Relaxed point defects in SbGeSe3 (P-31m)

Each is one defect in a periodic cell, named by the atoms that it adds and removes. Nearby atoms may have rearranged, and its site needn't be the most stable one. Unless it was free, the lattice is the bulk crystal's, which may come from another functional.

One interstitial Sb atom (Ge10Sb11Se30, charge +5), relaxed in r2SCAN+rVV10:
51
Lattice="-3.3855 5.8638 6.7839 -3.3855 -5.8638 6.7839 13.5418 0 6.7839" pbc="T T T"
Ge 0.072 -0.007 1.211
Se 2.28 0.024 2.082
Se -2.068 -0.026 4.573
Se 4.475 0.027 4.775
Se 1.282 -2.033 5.029
Se -2.312 3.802 4.977
Se 1.079 1.923 5.142
Ge 6.721 -0.045 5.545
Ge 0.034 -0.131 5.794
Sb 3.468 -1.915 6.6
Sb -3.376 2.032 6.774
Sb 3.336 1.954 6.858
Sb 0.173 -3.963 7.077
Sb 0.004 3.881 7.067
Ge 6.762 0.073 7.943
Sb -3.22 -2.004 8.219
Ge -0.009 0.054 8.23
Se 9.129 0.092 8.394
Se 2.313 -3.851 8.685
Se 2.324 0.09 8.69
Se 5.663 2.043 8.728
Se -1.236 2.016 8.798
Se 2.245 3.887 8.758
Se 5.723 -1.852 8.884
Se 12.292 1.803 8.951
Se -0.831 -1.854 9.558
Se 7.625 -1.909 10.809
Se -5.516 1.761 11.37
Se 1.056 -1.845 11.48
Se 8 1.984 11.523
Se 4.455 0.052 11.642
Se 1.105 2.046 11.595
Se 4.53 3.85 11.594
Se 4.48 -3.888 11.665
Se -2.343 0.109 11.959
Sb 10 -2.047 12.146
Ge 6.788 0.019 12.112
Ge 0.02 0.085 12.414
Sb 6.618 -3.985 13.3
Sb 6.773 3.862 13.265
Sb 3.434 1.944 13.485
Sb 3.306 -1.926 13.727
Ge 6.736 -0.13 14.55
Ge 0.062 -0.016 14.81
Se 5.686 1.93 15.181
Se 5.489 -2.028 15.325
Se 9.097 3.824 15.377
Se 2.307 0.024 15.574
Se 8.827 0.017 15.784
Se 4.497 0.012 18.267
Ge 6.705 -0.03 19.138

One interstitial Sb atom (Ge10Sb11Se30, charge -1), loosely relaxed in r2SCAN+rVV10:
51
Lattice="-3.3855 5.8638 6.7839 -3.3855 -5.8638 6.7839 13.5418 0 6.7839" pbc="T T T"
Ge -0.088 0.061 1.154
Se 2.075 -0.08 2.173
Se -2.235 -3.917 4.613
Se 4.573 -0.131 4.797
Se -2.213 3.85 4.805
Se 1.016 -1.91 5.059
Se -2.219 -0.008 5.063
Se 0.886 1.9 5.184
Ge 6.897 -0.007 5.397
Ge -0.112 -0.079 6.393
Sb -0.031 -3.932 6.456
Sb 3.393 -1.918 6.775
Sb -0.013 3.858 6.888
Sb 3.414 1.908 7.095
Ge 6.794 -0.009 7.818
Se 2.017 -3.714 8.463
Se -1.463 -2.035 8.548
Se 5.72 -2.015 8.564
Se 2.646 -0.05 8.634
Se 9.032 0.028 8.606
Se 5.72 2.003 8.635
Se -1.441 2.199 8.593
Se 2.037 3.563 8.699
Ge -0.006 0.119 9.113
Sb -0.198 -3.71 10.178
Se 4.625 -3.947 11.393
Se 4.625 3.914 11.407
Se 7.921 -1.972 11.482
Se 4.571 -0.054 11.506
Se 7.899 2.009 11.471
Se -2.127 0.013 11.743
Se 1.249 -1.774 11.773
Se 1.127 1.856 11.781
Ge 6.827 0.029 12.229
Ge 0.016 0.021 12.942
Sb 10.031 -1.987 13.327
Sb 3.441 1.938 13.378
Sb 6.811 3.886 13.393
Sb 6.795 -3.953 13.451
Sb 3.542 -1.928 13.463
Sb 10.134 1.998 13.497
Ge 6.819 0.022 14.63
Se 2.723 0.006 15.201
Se 5.74 2.033 15.299
Se 8.857 -3.89 15.401
Se 5.742 -1.985 15.354
Se 9.07 -0.061 15.365
Se 8.888 3.962 15.37
Ge 0.131 -0.081 15.542
Se 4.624 0.013 18.31
Ge 6.865 -0.017 19.082

One interstitial Sb atom (Ge10Sb11Se30, charge -3), loosely relaxed in r2SCAN+rVV10:
51
Lattice="-3.3855 5.8638 6.7839 -3.3855 -5.8638 6.7839 13.5418 0 6.7839" pbc="T T T"
Ge -0.211 0.016 1.419
Se 2.059 -0.172 2.209
Ge 6.946 0.06 4.536
Se -2.357 -3.916 4.893
Se 4.219 -0.005 5.083
Se -2.319 3.82 5.099
Se 0.976 -1.989 5.161
Se -2.295 -0.094 5.223
Se 0.917 1.864 5.298
Ge -0.124 -0.128 6.384
Sb -0.114 -3.975 6.629
Sb 3.422 -1.926 6.864
Sb -3.437 1.951 7.039
Sb 3.522 1.954 7.048
Sb -0.037 3.897 6.999
Ge 6.865 0.011 7.138
Se 5.851 -1.889 8.35
Se 9.021 0.038 8.32
Se 5.909 1.952 8.39
Se 2.203 -3.996 8.533
Se -1.624 -2.03 8.738
Se 2.681 0.07 8.682
Se 2.289 4.023 8.664
Se -1.386 2.06 8.895
Ge -0.011 -0.028 8.963
Se 12.252 1.893 9.033
Sb -0.21 -3.852 10.28
Se 8.046 -1.874 11.427
Se 4.679 0.022 11.424
Se 1.558 -2.006 11.621
Se 8.078 1.964 11.587
Se 1.382 2.209 11.618
Se 4.852 3.721 11.593
Se 4.906 -3.653 11.702
Ge 0.046 0.072 11.67
Se -2.656 -0.084 11.854
Ge 6.873 0.021 12.233
Sb 3.466 1.984 13.368
Sb 6.836 3.842 13.406
Sb 9.939 -1.997 13.514
Sb 3.581 -1.913 13.462
Sb 6.845 -3.893 13.564
Ge 0.051 -0.022 14.255
Ge 6.762 0.017 14.658
Se 2.218 0.058 15.312
Se 5.689 2.012 15.389
Se 5.684 -1.957 15.481
Se 8.943 -0.084 15.559
Se 8.911 3.859 15.658
Se 4.564 0.015 18.367
Ge 6.732 -0.033 19.331

One interstitial Sb atom (Ge10Sb11Se30, charge +2, atomic moments summing to 0.6 μB), relaxed in r2SCAN+rVV10:
51
Lattice="-3.3855 5.8638 6.7839 -3.3855 -5.8638 6.7839 13.5418 0 6.7839" pbc="T T T"
Ge -0.12 0.005 1.151
Se 2.156 -0.061 1.888
Se -2.222 -3.945 4.705
Se 1.135 -2.015 4.774
Se -2.331 -0.066 4.757
Se 4.609 -0.046 4.851
Se 1.009 1.964 4.943
Se -2.188 3.845 4.883
Ge -0.092 -0.095 5.543
Ge 6.885 0.03 5.568
Sb -0.023 -3.913 6.352
Sb 3.456 -1.978 6.763
Sb -0.054 3.878 6.792
Sb 3.422 1.956 7.137
Ge 0.023 0.037 7.954
Ge 6.769 -0.006 7.968
Se 2.398 -3.836 8.55
Se 5.597 -1.986 8.643
Se -1.124 2.043 8.603
Se -1.292 -1.854 8.65
Se 9.01 0.011 8.731
Se 2.25 0.024 8.806
Se 5.62 1.963 8.772
Se 2.26 3.892 8.782
Sb -0.022 -3.802 10.146
Se -2.223 0.021 11.481
Se 4.586 -3.862 11.631
Se 7.897 -2.003 11.622
Se 7.916 1.99 11.643
Se 4.511 -0.05 11.677
Se 1.147 2.036 11.674
Se 4.539 3.848 11.689
Se 1.295 -1.88 11.752
Ge 6.783 0 12.349
Ge -0.005 0.052 12.352
Sb 10.041 -1.971 13.389
Sb 6.772 -3.961 13.54
Sb 10.13 1.939 13.477
Sb 3.413 1.962 13.577
Sb 6.769 3.901 13.554
Sb 3.503 -1.933 13.68
Ge 6.767 0.011 14.74
Ge 0.072 -0.055 14.764
Se 8.961 -3.871 15.416
Se 9.044 -0.06 15.39
Se 5.629 2.005 15.426
Se 8.974 3.835 15.397
Se 5.649 -1.969 15.488
Se 2.307 -0.021 15.55
Se 4.533 -0.009 18.347
Ge 6.779 -0.039 19.101

One interstitial Sb atom (Ge10Sb11Se30, charge +4, atomic moments summing to 0.7 μB), relaxed in r2SCAN+rVV10:
51
Lattice="-3.3855 5.8638 6.7839 -3.3855 -5.8638 6.7839 13.5418 0 6.7839" pbc="T T T"
Ge 0.068 -0.003 1.213
Se 2.267 0.02 2.091
Se -2.123 0 4.55
Se 4.478 0.019 4.789
Se 1.185 -2.048 4.975
Se -2.283 3.827 5.004
Se 1.064 1.914 5.142
Ge 6.742 -0.015 5.499
Ge -0.008 -0.145 5.759
Sb 3.436 -1.896 6.664
Sb -3.375 2.028 6.766
Sb 3.357 1.96 6.881
Sb 0.159 -3.938 7.041
Sb 0.002 3.875 7.065
Ge 6.737 0.067 7.885
Sb -3.167 -2.026 8.217
Ge -0.036 0.036 8.203
Se 9.089 0.091 8.402
Se 5.637 -1.905 8.638
Se 2.271 -3.839 8.722
Se 2.271 0.055 8.742
Se 5.662 2.045 8.695
Se -1.234 2.02 8.793
Se 2.254 3.879 8.771
Se 12.297 1.803 8.968
Se -0.86 -1.845 9.52
Se 7.635 -1.906 10.84
Se -5.524 1.783 11.37
Se 7.994 1.993 11.527
Se 4.519 -3.867 11.636
Se 4.499 0.04 11.584
Se 1.11 2.031 11.628
Se 4.528 3.853 11.581
Se 1.147 -1.908 11.742
Se -2.311 0.1 11.952
Sb 9.947 -2.038 12.128
Ge 6.806 0.004 12.133
Ge 0.038 0.071 12.472
Sb 6.625 -3.951 13.35
Sb 6.774 3.858 13.273
Sb 3.424 1.954 13.452
Sb 3.334 -1.901 13.677
Ge 6.782 -0.144 14.579
Ge 0.042 0.009 14.858
Se 5.706 1.921 15.181
Se 5.6 -2.036 15.397
Se 9.072 3.829 15.354
Se 2.305 0.03 15.563
Se 8.902 0.034 15.769
Se 4.511 0.009 18.26
Ge 6.707 -0.011 19.137

One interstitial Sb atom (Ge10Sb11Se30, charge -2, atomic moments summing to 0.7 μB), loosely relaxed in r2SCAN+rVV10:
51
Lattice="-3.3855 5.8638 6.7839 -3.3855 -5.8638 6.7839 13.5418 0 6.7839" pbc="T T T"
Ge -0.15 0.077 1.301
Se 1.974 -0.205 2.379
Se -2.249 -3.927 4.693
Ge 6.952 0.05 4.697
Se -2.202 3.879 4.939
Se 4.292 -0.073 4.99
Se -2.256 -0.078 5.147
Se 0.943 -2.004 5.167
Se 0.799 1.862 5.342
Ge -0.163 -0.156 6.449
Sb -0.104 -4.003 6.545
Sb -3.408 2.001 6.832
Sb 3.389 -1.907 6.861
Sb -0.015 3.858 7.007
Sb 3.45 1.945 7.134
Ge 6.844 0.043 7.257
Se 9.044 0.093 8.29
Se -1.539 -2.212 8.43
Se 5.806 -1.876 8.352
Se 5.837 1.964 8.453
Se 1.906 -3.763 8.661
Se 2.64 0.012 8.706
Se -1.375 2.142 8.715
Se 2.075 3.681 8.854
Ge -0.025 -0.035 9.061
Sb -0.34 -3.865 10.255
Se 8.02 -1.844 11.268
Se 4.885 -3.745 11.449
Se 4.814 3.793 11.407
Se 4.635 0.019 11.456
Se 8.04 2.013 11.453
Se 1.263 -1.781 11.815
Se -2.136 -0.081 11.753
Se 1.089 1.897 11.783
Ge 6.896 0.043 12.142
Ge 0.009 0.025 12.915
Sb 9.953 -2.025 13.336
Sb 6.859 3.891 13.289
Sb 6.846 -3.889 13.415
Sb 3.546 -1.87 13.438
Sb 3.45 1.962 13.354
Ge 6.832 0.027 14.561
Se 5.739 2.039 15.239
Se 2.638 0.046 15.262
Se 5.752 -1.944 15.355
Se 9.057 -0.068 15.391
Se 8.904 3.915 15.447
Ge 0.053 -0.016 15.525
Se 8.833 -3.928 15.626
Se 4.661 0.042 18.295
Ge 6.845 -0.003 19.214

One interstitial Se atom (Ge10Sb10Se31, charge +2), loosely relaxed in r2SCAN+rVV10:
51
Lattice="-3.3855 5.8638 6.7839 -3.3855 -5.8638 6.7839 13.5418 0 6.7839" pbc="T T T"
Ge -0.28 -0.147 1.246
Se 1.842 -0.112 2.384
Se 1.274 -1.502 4.34
Se -2.266 -0.14 4.917
Se 4.526 0.032 4.909
Se 1.037 2.305 4.914
Se -2.34 3.671 4.899
Ge 6.844 0.02 5.519
Ge 0.016 0.192 5.506
Se -1.459 -4.578 6.718
Sb -0.061 4.033 6.726
Sb 0.714 -3.347 6.772
Sb 3.581 -1.748 6.761
Sb 3.391 2.107 6.83
Sb -3.318 -2.148 7
Ge 6.787 0.033 7.922
Ge 0.112 0.121 7.926
Se 5.59 -1.969 8.534
Se 5.628 2.024 8.626
Se -1.011 2.128 8.565
Se 2.208 3.933 8.599
Se 2.384 0.091 8.665
Se -0.962 -1.798 8.772
Se 8.968 -0.144 8.806
Se 2.234 -3.955 8.868
Se 4.485 3.885 11.505
Se 4.519 -3.86 11.561
Se 4.555 -0.017 11.556
Se -2.066 0.401 11.621
Se 1.196 -1.912 11.678
Se 7.928 1.846 11.718
Se 1.419 2.034 11.686
Se 7.895 -2.091 11.85
Se 7.605 5.491 11.77
Ge 0.124 0.102 12.37
Ge 6.753 -0.093 12.46
Sb 3.484 1.964 13.343
Sb 3.376 -1.952 13.514
Sb 10.133 1.786 13.476
Sb 6.677 3.748 13.634
Sb 6.674 -3.973 13.66
Ge 0.049 0.034 14.766
Ge 6.78 -0.201 14.876
Se 2.312 0.05 15.432
Se 8.78 3.691 15.441
Se 8.816 -3.98 15.512
Se 5.584 -2.174 15.497
Se 9.092 -0.262 15.498
Se 5.718 1.643 15.991
Se 7.338 1.615 17.89
Ge 6.528 -0.291 19.124

One interstitial Se atom (Ge10Sb10Se31, charge +4), loosely relaxed in r2SCAN+rVV10:
51
Lattice="-3.3855 5.8638 6.7839 -3.3855 -5.8638 6.7839 13.5418 0 6.7839" pbc="T T T"
Ge -0.065 0.045 1.148
Se 2.24 -0.025 1.889
Se -2.214 0.006 4.709
Se -2.218 -3.885 4.766
Se 1.218 -2.049 4.816
Se 4.523 0.009 4.931
Se 1.033 1.982 4.878
Se -2.232 3.865 4.86
Ge -0.019 -0.112 5.544
Ge 6.853 0.038 5.638
Sb -0.031 -3.959 6.418
Sb 3.44 -2.037 6.724
Sb -0.036 3.844 6.838
Sb 3.433 1.92 7.153
Ge 0.051 -0.001 7.976
Ge 6.756 -0.011 8.041
Se 2.332 -3.862 8.603
Se -1.136 1.957 8.643
Se -1.172 -2.007 8.657
Se 5.632 -1.989 8.744
Se 9.031 0.047 8.729
Se 2.299 -0.062 8.765
Se 5.602 1.99 8.781
Se 2.193 3.852 8.781
Se 0.017 -3.78 10.194
Se -2.286 -0.067 11.549
Se 7.911 2.029 11.64
Se 4.537 -3.829 11.713
Se 1.203 -2.007 11.68
Se 7.989 -1.957 11.681
Se 4.534 -0.041 11.705
Se 1.152 1.932 11.663
Se 4.512 3.87 11.738
Ge -0.046 -0.007 12.348
Ge 6.805 0.038 12.371
Sb 10.051 -1.91 13.445
Sb 10.136 1.974 13.454
Sb 6.781 -3.942 13.553
Sb 6.771 3.932 13.561
Sb 3.503 -1.906 13.692
Sb 3.427 1.981 13.673
Ge 0.037 -0.1 14.783
Ge 6.761 0.052 14.761
Se 9.018 -3.799 15.379
Se 9.025 -0.037 15.439
Se 9.042 3.884 15.408
Se 5.572 -1.937 15.453
Se 5.639 2.047 15.465
Se 2.234 0.015 15.621
Se 4.522 0.036 18.393
Ge 6.789 -0.007 19.101

One interstitial Se atom (Ge10Sb10Se31, charge -2), loosely relaxed in r2SCAN+rVV10:
51
Lattice="-3.3855 5.8638 6.7839 -3.3855 -5.8638 6.7839 13.5418 0 6.7839" pbc="T T T"
Ge -0.065 0.055 1.311
Se 2.194 0.056 1.947
Ge -0.028 0.115 4.62
Se 1.302 -2.118 4.886
Se 1.39 2.281 4.941
Se 4.479 -0.092 4.979
Se -2.244 3.907 4.95
Ge 6.723 -0.106 5.807
Sb -0.148 -3.879 6.485
Sb 0.006 3.96 6.73
Sb 3.16 -1.949 6.848
Sb 3.356 1.987 6.778
Ge -0.08 0.084 7.185
Ge 6.714 -0.052 8.198
Se -1.218 -1.811 8.287
Se 2.113 0.105 8.36
Se -1.089 1.981 8.393
Se 1.225 -3.192 8.718
Se 2.196 3.798 8.72
Se 5.572 -2.003 8.835
Se 5.628 1.961 8.823
Se 8.971 -0.003 8.924
Se 3.238 -4.246 9.399
Se 11.086 -3.894 11.494
Se -2.132 0.034 11.496
Se 1.198 1.973 11.645
Se 4.432 -0.038 11.688
Se 7.705 -2.05 11.769
Se 1.34 -1.906 11.781
Se 10.829 0.041 11.825
Se 7.751 2.012 11.787
Se 4.448 3.781 11.815
Se 4.7 -4.118 11.945
Ge 0.055 0.046 12.368
Ge 6.672 -0.02 12.439
Sb 9.986 -1.904 13.497
Sb 3.299 1.929 13.588
Sb 10.103 1.968 13.592
Sb 3.41 -2.078 13.707
Sb 6.718 3.881 13.726
Sb 6.759 -3.97 13.868
Ge 0.121 -0.229 14.79
Ge 6.712 -0.009 14.842
Se 2.395 -0.293 15.518
Se 9 -0.007 15.51
Se 5.529 1.956 15.526
Se 8.89 3.972 15.603
Se 9.011 -3.848 15.683
Se 5.657 -1.994 15.663
Se 4.453 -0.062 18.535
Ge 6.709 0.014 19.238

One interstitial Se atom (Ge10Sb10Se31, charge -4), loosely relaxed in r2SCAN+rVV10:
51
Lattice="-3.3855 5.8638 6.7839 -3.3855 -5.8638 6.7839 13.5418 0 6.7839" pbc="T T T"
Ge 0.006 -0.101 1.965
Ge 0.052 0.206 4.646
Se 1.612 2.185 4.63
Se 1.483 -1.857 4.671
Se 4.573 -0.066 4.846
Se -2.421 3.89 5.081
Ge 6.77 -0.127 5.736
Sb -0.122 -3.856 6.355
Sb 3.436 2.019 6.552
Sb 0.008 3.969 6.578
Sb 3.18 -1.824 6.72
Ge -0.067 0.165 7.201
Ge 6.726 -0.075 8.141
Se -0.699 -5.733 8.206
Se -1.225 -1.697 8.32
Se 2.21 0.22 8.259
Se -1.05 2.097 8.39
Se 1.324 -3.008 8.541
Se 2.252 3.766 8.528
Se 5.585 -2.019 8.805
Se 5.647 1.93 8.809
Se 8.932 -0.052 9.009
Se 3.205 -4.215 9.344
Se -2.129 0.106 11.364
Se 1.225 2.015 11.555
Se 10.961 -4.038 11.712
Se 1.375 -1.801 11.69
Se 4.458 -0.067 11.698
Se 4.405 3.747 11.707
Se 4.686 -4.112 11.893
Se 7.685 -2.098 11.854
Se 10.823 -0.048 11.888
Se 7.721 1.969 11.882
Ge 0.051 0.117 12.284
Ge 6.659 -0.068 12.548
Sb 3.284 1.942 13.545
Sb 9.963 -1.933 13.592
Sb 10.045 1.912 13.623
Sb 3.43 -2.098 13.732
Sb 6.652 3.827 13.891
Sb 6.752 -4.014 13.954
Ge 0.084 -0.181 14.706
Ge 6.63 -0.052 14.96
Se 2.344 -0.279 15.476
Se 8.91 -0.073 15.614
Se 5.367 1.847 15.638
Se 8.641 3.72 15.631
Se 8.831 -3.842 15.685
Se 5.514 -2.007 15.75
Se 4.398 -0.105 18.867
Ge 6.665 -0.045 19.774

One interstitial Se atom (Ge10Sb10Se31, charge +1, atomic moments summing to 0.6 μB), loosely relaxed in r2SCAN+rVV10:
51
Lattice="-3.3855 5.8638 6.7839 -3.3855 -5.8638 6.7839 13.5418 0 6.7839" pbc="T T T"
Ge -0.244 -0.137 1.214
Se 1.882 -0.086 2.339
Se 1.28 -1.522 4.404
Se -2.257 -0.115 4.907
Se 4.548 0.017 4.9
Se 1.036 2.299 4.948
Se -2.337 3.7 4.903
Ge 6.857 -0.012 5.529
Ge 0.016 0.178 5.528
Se -1.481 -4.516 6.609
Sb 3.602 -1.804 6.739
Sb 0.744 -3.363 6.811
Sb 3.369 2.085 6.847
Sb -0.085 4.056 6.758
Sb -3.301 -2.149 6.984
Ge 6.798 0.017 7.932
Ge 0.088 0.125 7.949
Se 5.608 -1.979 8.569
Se 5.621 1.989 8.648
Se -1.062 2.127 8.577
Se 2.213 3.931 8.616
Se 2.345 0.095 8.703
Se -1.001 -1.791 8.787
Se 8.981 -0.115 8.809
Se 2.381 -3.937 8.934
Se 4.554 -3.9 11.573
Se 4.529 -0.036 11.595
Se 4.484 3.833 11.561
Se 1.182 -1.912 11.697
Se -2.105 0.368 11.694
Se 7.911 1.854 11.712
Se 1.332 2.052 11.67
Se 7.91 -2.101 11.773
Ge 6.761 -0.123 12.408
Ge 0.119 0.108 12.386
Sb 10.128 1.801 13.497
Sb 3.477 1.916 13.465
Sb 6.705 -3.982 13.597
Sb 3.388 -1.977 13.551
Sb 6.676 3.746 13.641
Ge 6.758 -0.172 14.81
Ge 0.074 0.026 14.787
Se 8.854 -3.966 15.489
Se 5.593 -2.15 15.482
Se 9.06 -0.233 15.479
Se 2.34 -0.03 15.475
Se 8.809 3.709 15.451
Se 5.613 1.726 15.704
Se 7.313 1.661 17.908
Se 4.228 -0.329 18.505
Ge 6.517 -0.253 19.084

One interstitial Se atom (Ge10Sb10Se31, charge +3, atomic moments summing to 0.7 μB), loosely relaxed in r2SCAN+rVV10:
51
Lattice="-3.3855 5.8638 6.7839 -3.3855 -5.8638 6.7839 13.5418 0 6.7839" pbc="T T T"
Ge -0.065 0.053 1.217
Se 2.211 0.044 1.994
Se -2.226 -3.91 4.794
Se -2.286 -0.032 4.758
Se 4.542 0.085 4.82
Se 1.161 -2.01 4.851
Se -2.245 3.854 4.898
Se 0.95 1.981 5.089
Ge -0.103 -0.108 5.637
Ge 6.847 0.053 5.565
Sb 0.004 -3.959 6.49
Sb 3.469 -2.043 6.676
Sb -0.072 3.834 6.878
Sb 3.395 1.92 7.081
Ge 0.016 -0.002 8.048
Ge 6.749 -0.011 7.972
Se 2.436 -3.868 8.419
Se 5.641 -1.996 8.692
Se 2.3 -0.034 8.734
Se 9.014 0.025 8.702
Se -1.147 1.981 8.702
Se 2.236 3.9 8.738
Se -1.22 -1.968 8.758
Se 5.61 1.968 8.754
Se 0.032 -3.7 10.2
Se 1.285 -1.959 11.567
Se -2.277 -0.057 11.571
Se 1.162 1.963 11.605
Se 4.58 -3.84 11.663
Se 7.982 -1.977 11.683
Se 4.552 -0.049 11.675
Se 7.935 2.007 11.658
Se 4.526 3.872 11.704
Ge -0.003 -0.013 12.265
Ge 6.807 0.022 12.372
Sb 10.048 -1.953 13.443
Sb 10.118 1.962 13.501
Sb 6.781 -3.959 13.56
Sb 3.444 1.969 13.624
Sb 6.771 3.926 13.565
Sb 3.515 -1.945 13.699
Ge 0.119 -0.101 14.681
Ge 6.749 0.033 14.763
Se 8.974 -3.818 15.435
Se 9.014 3.882 15.44
Se 5.578 -1.961 15.467
Se 8.998 -0.041 15.469
Se 5.611 2.026 15.453
Se 2.299 -0.019 15.572
Se 4.535 0.016 18.428
Ge 6.797 -0.016 19.163

Ge in place of one Se atom (Ge11Sb10Se29, charge +2), relaxed in r2SCAN+rVV10:
50
Lattice="-3.3855 5.8638 6.7839 -3.3855 -5.8638 6.7839 13.5418 0 6.7839" pbc="T T T"
Ge 0.047 -0.002 1.409
Ge 2.462 0.031 2.151
Se -2.289 -0.002 4.815
Se 4.448 -0.024 4.807
Se -2.168 -3.899 4.938
Se 1.071 -2.04 4.939
Se 1.077 2.002 4.931
Se -2.154 3.881 4.962
Ge 6.769 -0.014 5.521
Ge -0.041 -0.01 5.571
Sb 3.367 1.948 6.729
Sb 3.375 -1.978 6.78
Sb -0.039 -3.985 6.898
Sb -0.064 3.971 6.981
Ge 6.73 -0.011 7.934
Ge 0.007 -0.01 8.004
Se 2.232 -3.867 8.646
Se 5.6 -2 8.642
Se 5.597 1.982 8.623
Se -1.124 -2.043 8.657
Se 2.266 -0.011 8.703
Se 8.986 -0.011 8.694
Se -1.146 2.005 8.671
Se 2.24 3.832 8.665
Se 4.497 -3.896 11.598
Se 4.532 -0.018 11.6
Se 7.925 1.987 11.647
Se 4.492 3.855 11.614
Se 1.12 -2.014 11.679
Se 7.928 -2.019 11.667
Se -2.298 -0.031 11.724
Se 1.117 1.961 11.669
Ge -0.013 -0.023 12.38
Ge 6.791 -0.013 12.354
Sb 10.126 -1.973 13.536
Sb 3.402 1.939 13.533
Sb 10.135 1.957 13.509
Sb 6.784 -3.921 13.567
Sb 3.395 -1.978 13.557
Sb 6.771 3.903 13.585
Ge 0.009 -0.019 14.778
Ge 6.773 -0.004 14.755
Se 8.929 -3.855 15.411
Se 5.628 1.989 15.44
Se 8.928 3.862 15.424
Se 5.632 -1.991 15.458
Se 2.259 -0.014 15.528
Se 9.039 -0.002 15.479
Se 4.605 -0.01 18.495
Ge 6.86 -0.009 19.287

Ge in place of one Se atom (Ge11Sb10Se29, charge -2), relaxed in r2SCAN+rVV10:
50
Lattice="-3.3855 5.8638 6.7839 -3.3855 -5.8638 6.7839 13.5418 0 6.7839" pbc="T T T"
Ge 0.132 -0.006 1.345
Ge 2.438 -0.01 2.232
Se 1.244 -1.961 4.738
Se 1.245 1.901 4.713
Se -2.191 -0.02 4.787
Se 4.578 -0.008 4.794
Se -2.261 -3.908 4.976
Se -2.25 3.868 4.999
Ge 0.086 -0.023 5.481
Ge 6.813 -0.012 5.581
Sb 3.272 -1.987 6.617
Sb 3.28 1.957 6.617
Sb -3.375 -1.987 6.805
Sb -3.359 1.962 6.795
Sb -0.115 -4.048 7.009
Sb -0.103 4.008 6.998
Ge -0.038 -0.009 7.896
Ge 6.769 -0.009 7.98
Se 2.221 -0.012 8.633
Se 5.622 1.985 8.627
Se 2.265 -3.864 8.65
Se -1.178 -1.978 8.713
Se 5.633 -1.99 8.658
Se -1.182 1.968 8.692
Se 2.27 3.866 8.686
Se 9.018 -0.004 8.769
Se 4.513 -3.874 11.646
Se -2.267 -0.016 11.628
Se 4.555 -0.012 11.576
Se 1.151 1.941 11.635
Se 1.157 -1.982 11.662
Se 7.921 -2.005 11.711
Se 7.919 1.97 11.687
Se 4.52 3.839 11.675
Ge -0.055 -0.016 12.352
Ge 6.773 -0.011 12.397
Sb 6.781 -3.911 13.597
Sb 3.357 -1.993 13.578
Sb 3.368 1.975 13.563
Sb 6.78 3.894 13.612
Ge -0.027 -0.007 14.753
Ge 6.744 -0.006 14.805
Se 8.959 -3.859 15.404
Se 8.967 3.848 15.428
Se 5.588 -1.977 15.508
Se 2.225 -0.007 15.512
Se 5.583 1.975 15.482
Se 8.965 -0.008 15.589
Se 4.476 -0.012 18.494
Ge 6.747 -0.015 19.298

Ge in place of one Se atom (Ge11Sb10Se29, charge +1, atomic moments summing to 0.6 μB), relaxed in r2SCAN+rVV10:
50
Lattice="-3.3855 5.8638 6.7839 -3.3855 -5.8638 6.7839 13.5418 0 6.7839" pbc="T T T"
Ge 0.054 -0.009 1.38
Ge 2.452 0.021 2.117
Se -2.273 -0.005 4.814
Se 4.461 -0.024 4.785
Se -2.182 -3.901 4.935
Se 1.09 -2.028 4.924
Se 1.119 1.961 4.879
Se -2.185 3.871 4.961
Ge 6.764 -0.022 5.519
Ge -0.019 -0.009 5.566
Sb 3.345 1.95 6.718
Sb 3.36 -1.971 6.759
Sb -0.04 -3.99 6.919
Sb -0.069 3.959 6.979
Ge 6.731 -0.007 7.933
Ge -0.01 -0.001 7.988
Se 5.607 -1.995 8.646
Se 5.606 1.984 8.63
Se 2.246 -3.858 8.652
Se -1.132 -2.023 8.674
Se 2.247 -0.009 8.706
Se 8.986 -0.011 8.695
Se -1.158 2.009 8.691
Se 2.253 3.84 8.679
Se 4.497 -3.899 11.61
Se 4.538 -0.015 11.601
Se 4.504 3.847 11.631
Se 1.127 -2.005 11.685
Se 7.927 -2.014 11.675
Se -2.281 -0.01 11.698
Se 1.132 1.963 11.67
Se 7.925 1.979 11.655
Ge -0.019 -0.015 12.375
Ge 6.787 -0.013 12.37
Sb 10.138 -1.974 13.545
Sb 3.395 1.947 13.539
Sb 10.14 1.958 13.523
Sb 6.786 -3.921 13.569
Sb 3.386 -1.982 13.57
Sb 6.773 3.9 13.581
Ge 0.004 -0.015 14.773
Ge 6.772 -0.007 14.771
Se 8.938 -3.865 15.412
Se 8.937 3.861 15.432
Se 5.626 -1.992 15.469
Se 2.253 -0.011 15.532
Se 9.028 -0.011 15.505
Se 5.626 1.986 15.45
Se 4.583 -0.006 18.482
Ge 6.841 -0.01 19.278

Ge in place of one Se atom (Ge11Sb10Se29, charge -1, atomic moments summing to 0.6 μB), loosely relaxed in r2SCAN+rVV10:
50
Lattice="-3.3855 5.8638 6.7839 -3.3855 -5.8638 6.7839 13.5418 0 6.7839" pbc="T T T"
Ge 0.081 -0.028 1.35
Ge 2.425 -0.004 2.161
Se 1.237 1.891 4.721
Se 1.185 -1.983 4.814
Se -2.219 -0.012 4.791
Se 4.544 -0.016 4.768
Se -2.234 -3.899 4.962
Se -2.249 3.861 4.987
Ge 0.051 -0.004 5.503
Ge 6.799 -0.02 5.558
Sb 3.32 -1.966 6.642
Sb 3.296 1.96 6.638
Sb -3.379 1.959 6.783
Sb -0.066 -4.032 7.001
Sb -0.09 3.951 6.991
Ge -0.021 0.014 7.922
Ge 6.747 -0.005 7.965
Se 2.265 -3.853 8.638
Se 5.613 1.986 8.633
Se -1.149 -1.977 8.686
Se 5.62 -1.99 8.654
Se 2.237 -0.006 8.651
Se 8.999 -0.009 8.74
Se -1.186 1.984 8.714
Se 2.275 3.857 8.684
Se 4.506 -3.883 11.641
Se 4.549 -0.014 11.594
Se 1.153 1.954 11.638
Se 1.147 -1.984 11.669
Se 7.919 -2.009 11.702
Se -2.272 0.003 11.662
Se 7.918 1.969 11.684
Se 4.523 3.836 11.67
Ge -0.04 -0.006 12.353
Ge 6.775 -0.014 12.398
Sb 6.781 -3.913 13.594
Sb 3.368 -1.987 13.594
Sb 10.153 -1.978 13.571
Sb 3.378 1.962 13.567
Sb 6.773 3.894 13.595
Ge -0.013 -0.012 14.752
Ge 6.749 -0.009 14.803
Se 8.96 -3.865 15.41
Se 8.956 3.837 15.445
Se 5.594 -1.985 15.503
Se 2.23 -0.005 15.531
Se 5.594 1.982 15.475
Se 8.976 -0.015 15.579
Se 4.514 -0.001 18.493
Ge 6.781 -0.01 19.288
